Relaxed point defects in CaSrSeTe (R3m)

Each is one defect in a periodic cell, named by the atoms that it adds and removes. Nearby atoms may have rearranged, and its site needn't be the most stable one. Unless it was free, the lattice is the bulk crystal's, which may come from another functional.

Ca in place of one Se atom (Ca22Se20Sr21Te21, charge +3, atomic moments summing to 0.2 μB), relaxed in r2SCAN+rVV10:
84
Lattice="-8.8526 -7.6665 0 2.2131 -11.4998 0 -4.4263 -2.5555 22.0937" pbc="T T T"
Ca -4.428 -15.332 0.013
Ca -2.176 -11.445 0.067
Ca -4.4 -7.728 0.065
Ca -0.065 -7.664 0.064
Se -6.633 -14.089 1.655
Se -2.248 -14.05 1.658
Se -4.396 -10.243 1.683
Se 0.007 -10.186 1.686
Se -6.616 -6.363 1.659
Se -2.246 -6.404 1.684
Sr -0.065 -12.744 3.531
Sr -6.57 -8.903 3.533
Sr 0.001 -5.186 3.532
Sr -6.615 -16.605 3.561
Sr -4.432 -12.801 3.558
Sr -2.213 -8.945 3.55
Sr -4.442 -5.095 3.56
Te -4.423 -15.335 5.537
Te -6.666 -11.484 5.457
Te -2.225 -11.499 5.518
Te -8.853 -7.697 5.458
Te -4.417 -7.657 5.521
Te 0.001 -7.676 5.516
Te -2.189 -3.82 5.461
Ca -2.204 -14.06 7.378
Ca -6.639 -14.045 7.376
Ca -8.853 -10.221 7.368
Ca -4.442 -10.22 7.381
Ca 0.004 -10.236 7.381
Ca -6.649 -6.393 7.378
Ca -2.204 -6.377 7.382
Se -6.643 -16.617 8.946
Se -4.428 -12.773 8.946
Se -2.214 -8.944 8.947
Se -4.422 -5.111 8.946
Se -8.848 -12.773 8.95
Se 0.003 -12.783 8.951
Se -6.647 -8.943 8.951
Sr -8.852 -15.335 10.746
Sr -4.427 -15.333 10.741
Sr -6.637 -11.497 10.749
Sr -2.216 -11.497 10.745
Sr -4.424 -7.666 10.745
Sr -2.212 -3.838 10.75
Sr -8.856 -7.669 10.751
Te -8.854 -17.891 12.833
Te -6.632 -14.055 12.831
Te -2.214 -14.059 12.826
Te -8.858 -10.229 12.837
Te -4.43 -10.216 12.832
Te -6.64 -6.384 12.826
Te -2.213 -6.39 12.831
Ca -8.851 -15.333 14.655
Ca -4.411 -15.337 14.669
Ca -11.08 -11.513 14.672
Ca -6.638 -11.501 14.654
Ca -2.216 -11.502 14.656
Ca -8.851 -7.667 14.658
Ca -4.433 -7.65 14.667
Se -6.612 -16.591 16.326
Se -8.858 -12.805 16.333
Se -4.402 -12.771 16.334
Se -11.067 -8.977 16.325
Se -6.66 -8.93 16.334
Se -2.245 -8.928 16.324
Se -4.429 -5.113 16.411
Sr -8.854 -17.886 17.955
Sr -6.603 -14.012 18.024
Sr -8.836 -10.276 18.024
Sr -4.478 -10.214 18.025
Sr -11.034 -14.092 18.062
Sr -2.199 -14.011 18.064
Sr -6.689 -6.403 18.062
Te -11.091 -18.957 20.107
Te -8.651 -15.409 20.111
Te -9.029 -7.8 20.107
Te -6.637 -11.496 20.223
Te -4.425 -15.316 20.319
Te -11.05 -11.525 20.321
Te -4.453 -7.678 20.322
Ca -4.43 -5.114 21.667
Ca -11.06 -21.091 22.089
Ca -10.522 -14.375 22.085
Ca -7.196 -6.705 22.087

Ca in place of one Se atom (Ca22Se20Sr21Te21, charge +1, atomic moments summing to 0.3 μB), relaxed in r2SCAN+rVV10:
84
Lattice="-8.8526 -7.6665 0 2.2131 -11.4998 0 -4.4263 -2.5555 22.0937" pbc="T T T"
Ca -4.44 -15.351 0.008
Ca -2.752 -4.074 0.049
Ca -6.686 -18.58 0.051
Ca -6.108 -11.81 0.09
Ca -2.125 -11.481 0.063
Ca -4.415 -7.734 0.059
Ca -0.058 -7.626 0.06
Se -6.593 -14.181 1.656
Se -2.346 -14.061 1.667
Se -4.284 -10.24 1.677
Se -0.032 -10.093 1.69
Se -6.611 -6.358 1.651
Se -2.271 -6.406 1.668
Sr -0.004 -12.773 3.374
Sr -6.662 -9.008 3.368
Sr 0.036 -5.066 3.367
Sr -6.627 -16.611 3.549
Sr -4.439 -12.784 3.543
Sr -2.208 -8.92 3.543
Sr -4.453 -5.114 3.545
Te -4.428 -15.331 5.546
Te -6.662 -11.492 5.492
Te -2.185 -11.517 5.484
Te -8.848 -7.706 5.46
Te -4.472 -7.691 5.483
Te 0.01 -7.615 5.489
Te -2.188 -3.822 5.455
Ca -2.189 -14.056 7.336
Ca -6.65 -14.04 7.348
Ca -8.86 -10.221 7.337
Ca -4.419 -10.233 7.32
Ca 0.01 -10.217 7.311
Ca -6.653 -6.409 7.336
Ca -2.226 -6.384 7.312
Se -6.644 -16.616 8.948
Se -4.421 -12.774 8.948
Se -6.635 -8.951 8.949
Se -2.21 -8.942 8.938
Se -4.425 -5.114 8.945
Se -8.863 -12.778 8.952
Se 0.002 -12.768 8.951
Sr -8.853 -15.334 10.728
Sr -4.428 -15.334 10.724
Sr -6.642 -11.5 10.729
Sr -2.215 -11.495 10.728
Sr -8.85 -7.672 10.729
Sr -4.424 -7.669 10.726
Sr -2.213 -3.831 10.728
Te -8.853 -17.89 12.834
Te -6.635 -14.054 12.83
Te -2.212 -14.06 12.827
Te -8.856 -10.228 12.836
Te -4.43 -10.219 12.833
Te -6.64 -6.385 12.828
Te -2.215 -6.389 12.83
Ca -8.849 -15.328 14.688
Ca -4.413 -15.332 14.695
Ca -11.073 -11.513 14.699
Ca -6.64 -11.502 14.686
Ca -2.217 -11.503 14.688
Ca -8.851 -7.669 14.686
Ca -4.436 -7.654 14.695
Se -6.614 -16.603 16.325
Se -8.853 -12.804 16.344
Se -4.405 -12.761 16.341
Se -11.07 -8.971 16.328
Se -6.667 -8.935 16.342
Se -2.236 -8.925 16.329
Se -4.425 -5.114 16.386
Sr -8.853 -17.886 18.001
Sr -11.049 -14.077 18.135
Sr -6.584 -14.035 18.075
Sr -2.201 -14.034 18.119
Sr -8.863 -10.282 18.077
Sr -4.476 -10.184 18.075
Sr -6.666 -6.395 18.121
Te -11.095 -18.992 20.105
Te -8.671 -15.406 20.111
Te -9.001 -7.779 20.112
Te -6.636 -11.498 20.209
Te -4.381 -15.343 20.285
Te -11.085 -11.527 20.325
Te -4.448 -7.635 20.324
Ca -4.412 -5.117 22.01

Ca in place of one Te atom (Ca22Se21Sr21Te20, charge +2), loosely relaxed in r2SCAN+rVV10:
84
Lattice="-8.8526 -7.6665 0 2.2131 -11.4998 0 -4.4263 -2.5555 22.0937" pbc="T T T"
Ca -6.603 -11.467 0.034
Ca -2.206 -11.398 0.026
Ca -8.821 -7.69 0.035
Ca -0.053 -7.699 0.001
Ca -4.438 -7.642 0.008
Ca -4.853 -15.439 0.198
Ca -1.794 -3.935 0.207
Se -2.217 -14.171 1.367
Se -4.406 -10.207 1.61
Se 0.005 -10.246 1.608
Se -6.663 -6.415 1.64
Se -2.201 -6.415 1.635
Se -6.753 -14.026 1.683
Se 0.103 -2.532 1.702
Sr -4.435 -12.782 3.431
Sr 0.002 -12.786 3.438
Sr -4.429 -5.126 3.42
Sr -6.681 -16.641 3.511
Sr -2.2 -8.955 3.47
Sr -6.594 -8.943 3.508
Sr -0.004 -5.123 3.56
Te -4.42 -15.343 5.427
Te -2.216 -11.529 5.436
Te -6.614 -11.51 5.479
Te -8.863 -7.694 5.469
Te -0.01 -7.687 5.501
Te -4.402 -7.65 5.471
Te -2.249 -3.824 5.453
Ca -6.627 -14.07 7.319
Ca -2.229 -14.064 7.318
Ca -8.856 -10.238 7.318
Ca -4.415 -10.223 7.318
Ca -0.007 -10.246 7.326
Ca -6.642 -6.395 7.311
Ca -2.216 -6.384 7.33
Se -6.636 -16.622 8.915
Se -8.85 -12.789 8.917
Se -4.425 -12.785 8.918
Se -0.004 -12.791 8.917
Se -6.641 -8.951 8.913
Se -2.215 -8.955 8.922
Se -4.432 -5.117 8.918
Sr -8.85 -15.352 10.703
Sr -4.428 -15.343 10.703
Sr -6.642 -11.51 10.698
Sr -2.21 -11.511 10.703
Sr -8.855 -7.673 10.703
Sr -4.434 -7.672 10.699
Sr -2.213 -3.842 10.699
Te -8.855 -17.898 12.82
Te -6.643 -14.074 12.809
Te -2.216 -14.074 12.794
Te -8.848 -10.227 12.793
Te -4.434 -10.24 12.779
Te -6.653 -6.392 12.811
Te -2.203 -6.399 12.785
Ca -11.042 -11.511 14.629
Ca -6.638 -11.519 14.646
Ca -2.245 -11.526 14.622
Ca -4.418 -7.688 14.602
Ca -8.853 -15.328 14.664
Ca -4.429 -15.337 14.656
Ca -8.859 -7.68 14.661
Se -4.419 -12.804 16.321
Se -8.84 -12.748 16.335
Se -11.088 -8.983 16.276
Se -6.635 -8.984 16.274
Se -2.268 -8.93 16.284
Se -4.379 -5.115 16.265
Se -6.648 -16.655 16.439
Sr -9.033 -17.969 17.93
Sr -6.469 -6.468 17.922
Sr -2.191 -14.094 18.049
Sr -11.041 -14.032 18.052
Sr -6.639 -14.017 18.057
Sr -4.458 -10.248 18.064
Sr -8.865 -10.129 18.101
Te -8.872 -15.424 20.207
Te -4.396 -15.424 20.199
Te -2.268 -11.577 20.177
Te -11.041 -11.483 20.202
Te -6.688 -11.474 20.188
Te -4.364 -7.683 20.179
Ca -6.636 -17.399 20.519

Ca in place of one Te atom (Ca22Se21Sr21Te20, charge +4), loosely relaxed in r2SCAN+rVV10:
84
Lattice="-8.8526 -7.6665 0 2.2131 -11.4998 0 -4.4263 -2.5555 22.0937" pbc="T T T"
Ca -0.054 -7.707 0.05
Ca -6.645 -11.464 0.086
Ca -2.19 -11.404 0.05
Ca -8.789 -7.674 0.08
Ca -4.437 -7.868 0.175
Ca -4.85 -15.356 0.254
Ca -1.802 -3.864 0.264
Se -2.216 -14.31 1.088
Se 0.005 -10.263 1.606
Se -6.62 -6.404 1.601
Se -2.235 -6.418 1.584
Se -6.783 -14.013 1.708
Se -4.402 -10.312 1.663
Se -8.737 -10.174 1.733
Sr -4.424 -5.134 3.433
Sr -6.677 -16.646 3.533
Sr -4.471 -12.807 3.513
Sr 0.024 -12.77 3.492
Sr -2.186 -8.965 3.51
Sr -6.593 -8.939 3.565
Sr -0.028 -5.126 3.593
Te -4.416 -15.365 5.432
Te -2.223 -11.541 5.437
Te -6.635 -11.513 5.497
Te -8.857 -7.685 5.483
Te -4.392 -7.654 5.473
Te -0.005 -7.691 5.503
Te -2.262 -3.818 5.452
Ca -6.625 -14.08 7.328
Ca -2.234 -14.067 7.327
Ca -8.865 -10.235 7.333
Ca -4.422 -10.227 7.33
Ca -0.009 -10.242 7.333
Ca -6.632 -6.402 7.327
Ca -2.213 -6.385 7.332
Se -6.634 -16.625 8.922
Se -8.846 -12.796 8.914
Se -4.424 -12.79 8.921
Se -0.004 -12.779 8.918
Se -6.651 -8.957 8.923
Se -2.22 -8.949 8.919
Se -4.432 -5.114 8.919
Sr -8.85 -15.355 10.684
Sr -4.427 -15.34 10.687
Sr -6.641 -11.53 10.684
Sr -2.207 -11.49 10.677
Sr -8.856 -7.669 10.705
Sr -4.456 -7.667 10.672
Sr -2.196 -3.832 10.662
Te -2.234 -6.381 12.742
Te -2.184 -14.043 12.756
Te -8.817 -10.216 12.794
Te -4.436 -10.236 12.76
Te -8.842 -17.891 12.868
Te -6.644 -14.111 12.861
Te -6.686 -6.358 12.853
Ca -4.45 -7.675 14.524
Ca -8.97 -15.3 14.58
Ca -4.319 -15.269 14.59
Ca -11.016 -11.483 14.553
Ca -6.61 -11.521 14.602
Ca -2.262 -11.521 14.575
Ca -8.851 -7.707 14.686
Se -2.377 -8.872 16.235
Se -4.299 -5.044 16.194
Se -8.83 -12.831 16.279
Se -4.403 -12.802 16.324
Se -11.062 -8.964 16.309
Se -6.649 -8.988 16.324
Se -6.644 -16.899 17.01
Sr -9.292 -17.926 17.869
Sr -8.866 -10.34 17.95
Sr -6.213 -6.438 17.853
Sr -2.159 -14.066 18.036
Sr -11.051 -14.007 18.034
Sr -6.617 -13.972 18.041
Sr -4.484 -10.262 18.071
Ca -6.633 -17.123 20.142
Te -11.061 -19.227 20.211
Te -8.967 -15.401 20.2
Te -4.304 -15.394 20.197
Te -11.004 -11.447 20.203
Te -6.71 -11.442 20.199
Te -4.432 -7.699 20.21

Ca in place of one Te atom (Ca22Se21Sr21Te20, charge +3, atomic moments summing to 0.2 μB), loosely relaxed in r2SCAN+rVV10:
84
Lattice="-8.8526 -7.6665 0 2.2131 -11.4998 0 -4.4263 -2.5555 22.0937" pbc="T T T"
Ca -2.198 -11.361 0.04
Ca -8.802 -7.675 0.047
Ca -0.045 -7.694 0.014
Ca -6.637 -11.463 0.05
Ca -4.441 -7.768 0.088
Ca -4.857 -15.406 0.228
Ca -1.791 -3.907 0.244
Se -2.217 -14.228 1.266
Se -4.41 -10.254 1.633
Se 0.011 -10.247 1.604
Se -6.637 -6.408 1.617
Se -2.224 -6.415 1.606
Se -6.766 -14.02 1.689
Se -8.744 -10.184 1.716
Sr -4.426 -5.141 3.444
Sr -6.679 -16.646 3.529
Sr -4.451 -12.794 3.472
Sr 0.013 -12.775 3.467
Sr -2.194 -8.959 3.495
Sr -6.593 -8.943 3.542
Sr -0.012 -5.128 3.58
Te -4.419 -15.354 5.429
Te -2.22 -11.539 5.434
Te -6.622 -11.516 5.487
Te -8.86 -7.695 5.474
Te -4.397 -7.66 5.476
Te -0.007 -7.692 5.501
Te -2.251 -3.823 5.452
Ca -6.627 -14.078 7.328
Ca -2.23 -14.071 7.326
Ca -0.008 -10.252 7.332
Ca -8.857 -10.242 7.329
Ca -4.416 -10.232 7.328
Ca -6.637 -6.404 7.321
Ca -2.214 -6.391 7.336
Se -6.635 -16.63 8.916
Se -8.85 -12.796 8.916
Se -4.424 -12.794 8.919
Se -0.004 -12.796 8.918
Se -6.641 -8.96 8.917
Se -2.214 -8.962 8.922
Se -4.432 -5.123 8.919
Sr -8.85 -15.358 10.7
Sr -4.428 -15.347 10.703
Sr -6.642 -11.523 10.694
Sr -2.208 -11.516 10.699
Sr -8.853 -7.681 10.703
Sr -4.436 -7.676 10.693
Sr -2.209 -3.848 10.694
Te -8.851 -17.902 12.829
Te -6.644 -14.084 12.821
Te -2.21 -14.075 12.79
Te -8.84 -10.231 12.793
Te -4.435 -10.241 12.774
Te -6.658 -6.388 12.82
Te -2.209 -6.405 12.779
Ca -8.87 -15.332 14.638
Ca -4.417 -15.324 14.637
Ca -11.038 -11.51 14.596
Ca -6.629 -11.519 14.622
Ca -2.249 -11.527 14.6
Ca -4.424 -7.687 14.579
Ca -8.853 -7.688 14.651
Se -4.369 -5.093 16.247
Se -8.846 -12.776 16.315
Se -4.414 -12.796 16.323
Se -11.069 -8.971 16.287
Se -6.644 -8.981 16.299
Se -2.288 -8.919 16.273
Se -6.648 -16.679 16.531
Sr -9.08 -17.94 17.899
Sr -6.424 -6.44 17.889
Sr -2.175 -14.071 18.03
Sr -11.068 -14.024 18.032
Sr -6.634 -13.989 18.038
Sr -8.866 -10.226 18.027
Sr -4.453 -10.245 18.059
Te -11.076 -19.225 20.184
Te -8.92 -15.403 20.193
Te -4.358 -15.398 20.188
Te -11.029 -11.467 20.199
Te -6.693 -11.448 20.19
Te -4.417 -7.676 20.185
Ca -6.635 -17.209 20.458

Ca in place of one Te atom (Ca22Se21Sr21Te20, charge +1, atomic moments summing to 0.3 μB), relaxed in r2SCAN+rVV10:
84
Lattice="-8.8526 -7.6665 0 2.2131 -11.4998 0 -4.4263 -2.5555 22.0937" pbc="T T T"
Ca -6.611 -11.469 0.036
Ca -2.211 -11.4 0.03
Ca -8.825 -7.692 0.038
Ca -0.045 -7.694 0.007
Ca -4.442 -7.643 0.023
Ca -4.839 -15.44 0.2
Ca -1.807 -3.94 0.211
Se -2.214 -14.16 1.382
Se -4.414 -10.21 1.607
Se 0.007 -10.246 1.605
Se -6.669 -6.42 1.638
Se -2.199 -6.426 1.633
Se -6.748 -14.027 1.683
Se 0.101 -2.535 1.699
Sr -4.427 -12.788 3.415
Sr -0.003 -12.79 3.421
Sr -4.428 -5.124 3.402
Sr -6.68 -16.643 3.498
Sr -2.203 -8.965 3.457
Sr -6.597 -8.944 3.492
Sr -0.007 -5.122 3.54
Te -4.418 -15.344 5.432
Te -2.217 -11.527 5.445
Te -6.614 -11.511 5.478
Te -8.863 -7.693 5.471
Te -0.012 -7.686 5.498
Te -4.403 -7.649 5.472
Te -2.249 -3.824 5.458
Ca -6.628 -14.072 7.303
Ca -2.229 -14.066 7.306
Ca -8.854 -10.24 7.302
Ca -4.416 -10.224 7.303
Ca -0.007 -10.25 7.31
Ca -6.642 -6.4 7.298
Ca -2.216 -6.387 7.316
Se -6.636 -16.62 8.919
Se -8.85 -12.788 8.921
Se -4.425 -12.785 8.922
Se -0.003 -12.791 8.922
Se -6.64 -8.951 8.919
Se -2.214 -8.954 8.925
Se -4.433 -5.117 8.922
Sr -8.851 -15.351 10.696
Sr -4.428 -15.342 10.697
Sr -6.641 -11.511 10.691
Sr -2.211 -11.511 10.696
Sr -8.855 -7.674 10.694
Sr -4.432 -7.673 10.692
Sr -2.214 -3.842 10.693
Te -8.854 -17.897 12.818
Te -6.643 -14.071 12.806
Te -2.215 -14.071 12.794
Te -8.847 -10.226 12.791
Te -4.434 -10.238 12.779
Te -6.653 -6.392 12.808
Te -2.204 -6.397 12.786
Ca -11.039 -11.512 14.643
Ca -2.245 -11.526 14.634
Ca -4.418 -7.687 14.615
Ca -8.851 -15.326 14.673
Ca -4.43 -15.336 14.664
Ca -6.638 -11.521 14.659
Ca -8.857 -7.681 14.67
Se -4.42 -12.802 16.32
Se -8.839 -12.746 16.336
Se -11.087 -8.978 16.275
Se -6.634 -8.982 16.273
Se -2.264 -8.931 16.284
Se -4.382 -5.115 16.266
Se -6.646 -16.645 16.416
Sr -9.02 -17.962 17.946
Sr -6.479 -6.464 17.939
Sr -2.194 -14.097 18.068
Sr -11.04 -14.036 18.071
Sr -6.64 -14.027 18.083
Sr -4.457 -10.247 18.08
Sr -8.864 -10.126 18.118
Te -11.113 -19.237 20.173
Te -8.877 -15.42 20.203
Te -4.394 -15.419 20.197
Te -11.038 -11.479 20.197
Te -6.687 -11.472 20.188
Te -4.371 -7.68 20.176
Ca -6.632 -17.395 20.542

Te in place of one Ca atom (Ca47Se48Sr48Te49, charge +2), relaxed in r2SCAN+rVV10:
192
Lattice="-17.7051 0 0 -8.8526 -15.3331 0 -8.8526 5.111 22.0937" pbc="T T T"
Ca -24.343 -11.5 0.025
Ca -19.92 -11.503 0.036
Ca -15.488 -11.503 0.036
Ca -11.064 -11.5 0.025
Ca -22.132 -7.666 0.031
Ca -17.704 -7.664 0.036
Ca -13.276 -7.667 0.032
Ca -8.852 -7.667 0.02
Ca -19.918 -3.835 0.025
Ca -15.491 -3.835 0.026
Ca -11.064 -3.835 0.02
Ca -6.64 -3.835 0.02
Ca -17.704 -0.001 0.027
Ca -13.278 -0.001 0.026
Ca -8.852 -0.003 0.032
Ca -4.426 -0.001 0.025
Se -24.344 -14.055 1.646
Se -19.918 -14.058 1.645
Se -15.492 -14.058 1.645
Se -11.066 -14.055 1.645
Se -22.132 -10.221 1.645
Se -13.277 -10.222 1.645
Se -8.852 -10.221 1.64
Se -19.919 -6.388 1.645
Se -15.49 -6.389 1.645
Se -11.064 -6.389 1.636
Se -6.64 -6.388 1.636
Se -17.705 -2.557 1.646
Se -13.277 -2.557 1.641
Se -8.852 -2.557 1.636
Se -4.428 -2.557 1.64
Se -17.705 -10.223 1.65
Sr -26.558 -12.778 3.435
Sr -22.131 -12.777 3.436
Sr -17.705 -12.779 3.442
Sr -13.28 -12.777 3.436
Sr -24.344 -8.942 3.433
Sr -19.92 -8.943 3.442
Sr -15.491 -8.944 3.442
Sr -11.067 -8.942 3.433
Sr -22.133 -5.113 3.433
Sr -17.705 -5.112 3.436
Sr -13.277 -5.113 3.433
Sr -8.853 -5.111 3.426
Sr -19.919 -1.277 3.435
Sr -15.493 -1.277 3.435
Sr -11.064 -1.278 3.433
Sr -6.643 -1.278 3.433
Te -24.347 -11.496 5.486
Te -19.924 -11.501 5.494
Te -15.49 -11.502 5.495
Te -11.069 -11.497 5.486
Te -22.136 -7.664 5.488
Te -17.707 -7.662 5.495
Te -13.28 -7.664 5.488
Te -8.855 -7.662 5.477
Te -19.922 -3.834 5.486
Te -15.491 -3.835 5.487
Te -11.064 -3.835 5.476
Te -6.645 -3.834 5.477
Te -17.707 0.001 5.494
Te -13.278 0 5.486
Te -8.856 -0.001 5.488
Te -4.431 0.001 5.486
Ca -26.559 -10.205 7.297
Ca -22.132 -10.219 7.318
Ca -17.706 -10.222 7.321
Ca -13.281 -10.219 7.318
Ca -24.351 -6.386 7.311
Ca -19.922 -6.391 7.318
Ca -15.491 -6.391 7.319
Ca -11.061 -6.386 7.31
Ca -22.147 -2.564 7.296
Ca -17.706 -2.57 7.299
Ca -13.264 -2.564 7.297
Ca -8.854 -2.562 7.311
Ca -19.932 1.285 7.299
Ca -15.48 1.285 7.299
Ca -11.064 1.277 7.319
Ca -6.644 1.276 7.318
Se -26.558 -12.777 8.962
Se -22.16 -12.794 8.992
Se -17.705 -12.783 8.958
Se -13.251 -12.794 8.992
Se -24.351 -8.938 8.954
Se -19.923 -8.942 8.958
Se -15.488 -8.942 8.958
Se -11.06 -8.938 8.953
Se -22.141 -5.11 8.953
Se -17.704 -5.079 8.993
Se -13.269 -5.11 8.953
Se -8.853 -5.112 8.954
Se -19.92 -1.279 8.963
Se -15.49 -1.279 8.962
Se -11.063 -1.286 8.954
Se -6.643 -1.287 8.953
Sr -17.704 -0.001 10.612
Sr -19.915 -11.498 10.733
Sr -15.495 -11.498 10.733
Sr -28.75 -11.445 10.71
Sr -24.367 -11.446 10.71
Sr -26.557 -7.652 10.746
Sr -22.132 -7.667 10.738
Sr -17.704 -7.67 10.733
Sr -13.277 -7.667 10.738
Sr -24.357 -3.842 10.746
Sr -19.977 -3.844 10.708
Sr -15.431 -3.843 10.71
Sr -11.052 -3.841 10.746
Sr -22.169 -0.047 10.709
Sr -13.241 -0.046 10.71
Sr -8.852 -0.001 10.738
Te -22.148 -10.255 12.83
Te -13.264 -10.255 12.83
Te -26.558 -10.238 12.847
Te -17.706 -10.222 12.833
Te -24.338 -6.394 12.843
Te -19.898 -6.36 12.829
Te -15.509 -6.36 12.83
Te -11.074 -6.394 12.842
Te -22.118 -2.55 12.846
Te -13.289 -2.549 12.847
Te -8.851 -2.548 12.842
Te -11.099 1.278 12.829
Te -6.603 1.28 12.83
Te -17.705 -2.485 12.938
Te -19.854 1.239 12.937
Te -15.555 1.24 12.94
Te -17.707 -0.004 14.476
Ca -19.912 -11.497 14.733
Ca -15.498 -11.496 14.733
Ca -26.558 -7.65 14.736
Ca -22.13 -7.668 14.733
Ca -17.704 -7.674 14.733
Ca -13.279 -7.668 14.734
Ca -24.359 -3.842 14.736
Ca -11.048 -3.842 14.736
Ca -8.851 0.001 14.733
Ca -28.783 -11.422 14.775
Ca -24.33 -11.421 14.775
Ca -19.98 -3.887 14.774
Ca -15.427 -3.884 14.776
Ca -22.206 -0.03 14.774
Ca -13.201 -0.027 14.775
Se -19.92 -8.943 16.337
Se -15.487 -8.943 16.337
Se -17.703 -5.104 16.334
Se -19.893 -1.265 16.276
Se -15.512 -1.263 16.28
Se -22.123 2.55 16.335
Se -17.702 2.527 16.28
Se -13.284 2.551 16.335
Se -8.851 2.55 16.337
Se -28.767 -8.932 16.36
Se -24.347 -8.932 16.36
Se -26.556 -5.112 16.355
Se -22.143 -5.116 16.36
Se -13.264 -5.116 16.36
Se -24.353 -1.289 16.36
Se -11.054 -1.288 16.36
Sr -17.703 -10.224 18.145
Sr -17.703 -2.555 18.139
Sr -19.914 1.275 18.14
Sr -15.491 1.276 18.14
Sr -30.99 -10.223 18.155
Sr -26.556 -10.202 18.169
Sr -22.121 -10.222 18.154
Sr -28.763 -6.388 18.164
Sr -24.347 -6.389 18.164
Sr -19.913 -6.399 18.154
Sr -15.492 -6.399 18.155
Sr -26.556 -2.563 18.164
Sr -22.149 -2.569 18.17
Sr -13.257 -2.568 18.169
Sr -24.348 1.282 18.154
Sr -11.057 1.282 18.155
Te -30.98 -7.668 20.229
Te -26.555 -7.668 20.237
Te -22.129 -7.668 20.229
Te -17.702 -7.669 20.227
Te -28.767 -3.835 20.237
Te -24.342 -3.836 20.236
Te -19.915 -3.829 20.215
Te -15.49 -3.829 20.215
Te -26.555 -0.003 20.229
Te -22.123 -0.004 20.216
Te -17.703 -0.001 20.212
Te -13.282 -0.004 20.216
Te -24.343 3.832 20.227
Te -19.911 3.828 20.216
Te -15.494 3.829 20.216
Te -11.062 3.832 20.227
